Relaxed crystal structures

Na4LiAlSe4 (I-4), relaxed in r2SCAN:
{"group": "I-4", "cell": {"a": 6.316, "c": 12.527}, "sites": [["Al", "2a", 0, 0, 0], ["Na", "2b", 0, 0, 0.5], ["Li", "2c", 0, 0.5, 0.25], ["Na", "2d", 0, 0.5, 0.75], ["Na", "4e", 0, 0, 0.2698], ["Se", "8g", 0.202, 0.2351, 0.1165]]}

K2InAlTe4 (I-4), relaxed in r2SCAN:
{"group": "I-4", "cell": {"a": 7.992, "c": 9.644}, "sites": [["Al", "2a", 0, 0, 0], ["K", "2b", 0, 0, 0.5], ["In", "2c", 0, 0.5, 0.25], ["K", "2d", 0, 0.5, 0.75], ["Te", "8g", 0.1728, 0.2386, 0.1193]]}

K2InAlSe4 (I-4), relaxed in r2SCAN:
{"group": "I-4", "cell": {"a": 7.386, "c": 8.994}, "sites": [["Al", "2a", 0, 0, 0], ["K", "2b", 0, 0, 0.5], ["In", "2c", 0, 0.5, 0.25], ["K", "2d", 0, 0.5, 0.75], ["Se", "8g", 0.1684, 0.2363, 0.1186]]}

Zn4AlSbTe4 (I-4), relaxed in r2SCAN:
{"group": "I-4", "cell": {"a": 9.707, "c": 6.137}, "sites": [["Al", "2a", 0, 0, 0], ["Zn", "8g", 0.1932, 0.4029, 0.0113], ["Sb", "2c", 0, 0.5, 0.25], ["Te", "8g", 0.1991, 0.9019, 0.2493]]}
